Relaxed structures: Ta(110) on C-ended Ti3AlC(111) (antiperovskite structure)

The metal film is strained to fit the substrate, and the learned potential PET-MAD placed it. DFT then relaxed the substrate's upper half and the film's two nearest planes, with the rest of the film rigid.

The substrate's slab alone (12 Al, 12 C and 36 Ti atoms), relaxed in r2SCAN+rVV10:
60
Lattice="2.9418 5.0954 0 -11.7674 10.1908 0 0 0 27.9465" pbc="T T F"
Al -5.885 6.793 5.5
Al -0.001 6.793 5.5
Al -8.826 11.889 5.5
Ti -0.001 1.68 5.652
Ti -4.399 4.254 5.651
Ti -1.488 4.254 5.651
Ti 1.485 4.254 5.651
Ti -2.943 6.775 5.652
Ti -10.313 9.35 5.651
Ti -7.341 9.35 5.651
Ti -4.429 9.35 5.651
Ti -5.885 11.871 5.652
C -0.001 3.397 6.771
C -8.826 8.492 6.771
C -2.942 8.492 6.771
Ti -1.468 2.549 7.993
Ti 1.469 2.549 7.992
Al -2.942 5.095 7.977
Ti 0.001 5.093 7.992
Al 2.942 5.095 7.977
Ti -7.356 7.645 7.992
Ti -4.41 7.644 7.993
Ti -1.473 7.645 7.992
Ti -8.825 10.188 7.992
Al -5.884 10.19 7.977
Ti -2.941 10.188 7.992
Ti -7.352 12.74 7.993
C -5.884 6.794 9.193
C 0 6.794 9.193
C -8.826 11.889 9.193
Ti -2.942 3.41 10.382
Al 0 3.397 10.404
Ti -4.401 5.938 10.382
Ti -1.483 5.938 10.382
Ti 1.483 5.938 10.382
Al -8.826 8.492 10.404
Ti -5.884 8.506 10.382
Al -2.942 8.492 10.404
Ti -10.308 11.033 10.382
Ti -7.343 11.033 10.382
Ti -4.425 11.033 10.382
Ti -8.826 13.601 10.382
C 0 0 11.637
C -2.942 5.095 11.637
C -5.884 10.191 11.637
Al -5.884 6.794 12.724
Al 0 6.794 12.724
Al -8.826 11.889 12.724
Ti 0 1.705 12.862
Ti -4.42 4.242 12.861
Ti -1.465 4.242 12.862
Ti 1.464 4.242 12.861
Ti -2.942 6.801 12.862
Ti -10.291 9.337 12.862
Ti -7.362 9.337 12.861
Ti -4.407 9.337 12.862
Ti -5.884 11.896 12.862
C -0.001 3.396 13.809
C -8.826 8.492 13.809
C -2.942 8.492 13.809

The strained film alone (48 Ta atoms), relaxed in r2SCAN+rVV10:
48
Lattice="2.9418 5.0954 0 -11.7674 10.1908 0 0 0 27.9465" pbc="T T F"
Ta -1.037 2.671 16.066
Ta 0.434 5.219 16.066
Ta -2.263 5.643 16.066
Ta -4.96 6.068 16.066
Ta -0.792 8.191 16.066
Ta -3.489 8.616 16.066
Ta -6.185 9.04 16.066
Ta -8.882 9.465 16.066
Ta -4.715 11.588 16.066
Ta -7.411 12.012 16.066
Ta -10.108 12.437 16.066
Ta -8.637 14.985 16.066
Ta -0.425 1.184 18.354
Ta 1.046 3.732 18.354
Ta -1.651 4.156 18.354
Ta -4.347 4.581 18.354
Ta -0.18 6.704 18.354
Ta -2.876 7.129 18.354
Ta -5.573 7.553 18.354
Ta -8.27 7.978 18.354
Ta -4.102 10.101 18.354
Ta -6.799 10.526 18.354
Ta -9.495 10.95 18.354
Ta -8.024 13.498 18.354
Ta -1.038 2.67 20.71
Ta 0.432 5.218 20.71
Ta -2.264 5.642 20.71
Ta -4.961 6.067 20.71
Ta -0.793 8.19 20.71
Ta -3.49 8.614 20.71
Ta -6.187 9.039 20.71
Ta -8.883 9.464 20.71
Ta -4.716 11.587 20.71
Ta -7.413 12.011 20.71
Ta -10.109 12.436 20.71
Ta -8.638 14.984 20.71
Ta -0.426 1.184 23.04
Ta 1.045 3.731 23.04
Ta -1.651 4.156 23.04
Ta -4.348 4.581 23.04
Ta -0.18 6.704 23.04
Ta -2.877 7.128 23.04
Ta -5.574 7.553 23.04
Ta -8.271 7.978 23.04
Ta -4.103 10.101 23.04
Ta -6.8 10.525 23.04
Ta -9.496 10.95 23.04
Ta -8.025 13.498 23.04
